Relaxed structures: P63/mmc Ti2InN(0001) on P-421m BaS3(100)

7 cells of Ti2InN(0001) on 2 of BaS3(100), with [1-540] along [01-1]; the film is strained by +2.7% and −2.2% in the plane and +0.0% along its normal. The learned potential PET-MAD placed the film on the substrate, for up to three pairs of terminations. DFT then relaxed up to 6 Å on each side of the interface, with the rest of the substrate held and the rest of the film rigid, and the same atoms of each slab alone.

The interface (12 Ba, 14 In, 14 N, 36 S and 28 Ti atoms), relaxed in r2SCAN+rVV10:
104
Lattice="4.1638 6.8689 0 -4.1638 6.8689 0 0 0 48" pbc="T T F"
S -2.028 8.303 7.117
S 2.135 8.303 7.117
S -0.908 7.006 8.253
S 3.255 7.006 8.253
Ba -0.02 3.363 8.587
Ba -0.02 10.231 8.587
S -2.027 5.71 9.503
S 2.137 5.71 9.503
S -2.176 9.037 10.659
S 1.987 9.037 10.659
Ba -0.027 6.821 11.818
Ba -0.027 13.69 11.818
S 0.856 3.409 11.886
S 0.856 10.277 11.886
S -2.177 4.665 13.078
S 1.986 4.665 13.078
S -1.986 8.1 14.051
S 2.177 8.1 14.051
Ba 0 3.434 15.282
S -0.864 6.869 15.282
S 3.3 6.869 15.282
Ba 0 10.303 15.282
S -1.987 5.638 16.513
S 2.177 5.638 16.513
S -2.177 9.072 17.485
S 1.987 9.072 17.485
Ba 0 0 18.716
S 0.864 3.434 18.716
Ba 0 6.869 18.716
S 0.864 10.303 18.716
S -2.177 4.665 19.947
S 1.986 4.665 19.947
S -1.986 8.1 20.92
S 2.177 8.1 20.92
S -0.872 6.835 22.103
S 3.287 6.836 22.113
Ba -0.011 3.391 22.262
Ba 0.009 10.27 22.263
S -1.942 5.654 23.441
S 2.2 5.65 23.431
S -2.158 9.35 24.413
S 2.075 9.4 24.512
Ba -0.017 7.444 25.209
Ba -0.022 0.459 25.252
S 0.76 2.551 27.627
S 1.587 5.908 27.599
S -1.937 6.213 27.614
S -0.031 10.395 27.602
Ti 2.167 3.951 29.159
Ti -0.788 2.945 29.326
Ti -0.218 5.948 29.29
Ti -2.605 7.886 29.3
Ti 0.41 8.908 29.347
Ti 0.961 11.827 29.288
Ti 2.712 6.929 29.377
N 0.374 4.279 30.384
N -1.385 9.197 30.374
N 1.533 10.188 30.432
N -0.823 12.147 30.391
N -0.204 1.372 30.453
N -2.002 6.256 30.524
N 0.987 7.216 30.451
Ti 1.014 2.666 31.505
Ti -1.41 4.592 31.503
Ti 1.566 5.563 31.507
Ti -3.792 6.588 31.521
Ti -0.794 7.563 31.514
Ti 2.165 8.553 31.542
Ti -0.243 10.526 31.507
In -0.787 2.968 33.896
In 2.187 3.949 33.896
In -0.192 5.911 33.896
In 2.782 6.893 33.896
In -2.571 7.874 33.896
In 0.403 8.855 33.896
In 0.998 11.799 33.896
Ti 0.992 2.643 36.251
Ti -1.388 4.606 36.251
Ti 1.586 5.587 36.251
Ti -3.767 6.568 36.251
Ti -0.793 7.55 36.251
Ti 2.181 8.531 36.251
Ti -0.198 10.493 36.251
N -0.205 1.34 37.349
N 0.39 4.284 37.349
N -1.989 6.246 37.349
N 0.985 7.228 37.349
N -1.394 9.19 37.349
N 1.58 10.171 37.349
N -0.799 12.134 37.349
Ti -0.802 2.978 38.452
Ti 2.172 3.959 38.452
Ti -0.207 5.922 38.452
Ti 2.767 6.903 38.452
Ti -2.586 7.884 38.452
Ti 0.388 8.865 38.452
Ti 0.983 11.809 38.452
In 0.992 2.651 40.909
In -1.388 4.613 40.909
In 1.586 5.594 40.909
In -3.767 6.576 40.909
In -0.793 7.557 40.909
In 2.181 8.538 40.909
In -0.198 10.501 40.909

The strained slab of P63/mmc Ti2InN(0001) alone (14 In, 14 N and 28 Ti atoms), relaxed in r2SCAN+rVV10:
56
Lattice="4.1638 6.8689 0 -4.1638 6.8689 0 0 0 25.6" pbc="T T F"
Ti -0.821 2.989 6.976
Ti 2.152 3.97 6.976
Ti -0.227 5.933 6.976
Ti 2.747 6.914 6.976
Ti -2.606 7.895 6.976
Ti 0.368 8.876 6.976
Ti 0.963 11.82 6.976
N -0.229 1.342 8.066
N 0.366 4.286 8.066
N -2.013 6.249 8.066
N 0.961 7.23 8.066
N -1.419 9.192 8.066
N 1.556 10.174 8.066
N -0.824 12.136 8.066
Ti 0.961 2.644 9.178
Ti -1.418 4.607 9.178
Ti 1.556 5.588 9.178
Ti -3.798 6.57 9.178
Ti -0.824 7.551 9.178
Ti 2.151 8.532 9.178
Ti -0.229 10.495 9.178
In -0.808 2.968 11.561
In 2.166 3.95 11.561
In -0.213 5.912 11.561
In 2.761 6.894 11.561
In -2.592 7.875 11.561
In 0.382 8.856 11.561
In 0.977 11.8 11.561
Ti 0.97 2.644 13.916
Ti -1.409 4.607 13.916
Ti 1.565 5.588 13.916
Ti -3.788 6.569 13.916
Ti -0.814 7.55 13.916
Ti 2.16 8.532 13.916
Ti -0.219 10.494 13.916
N -0.226 1.341 15.013
N 0.369 4.284 15.013
N -2.01 6.247 15.013
N 0.964 7.228 15.013
N -1.415 9.191 15.013
N 1.559 10.172 15.013
N -0.821 12.135 15.013
Ti -0.823 2.979 16.117
Ti 2.151 3.96 16.117
Ti -0.228 5.922 16.117
Ti 2.746 6.904 16.117
Ti -2.607 7.885 16.117
Ti 0.367 8.866 16.117
Ti 0.962 11.81 16.117
In 0.97 2.651 18.573
In -1.409 4.614 18.573
In 1.565 5.595 18.573
In -3.788 6.576 18.573
In -0.814 7.557 18.573
In 2.16 8.539 18.573
In -0.219 10.501 18.573
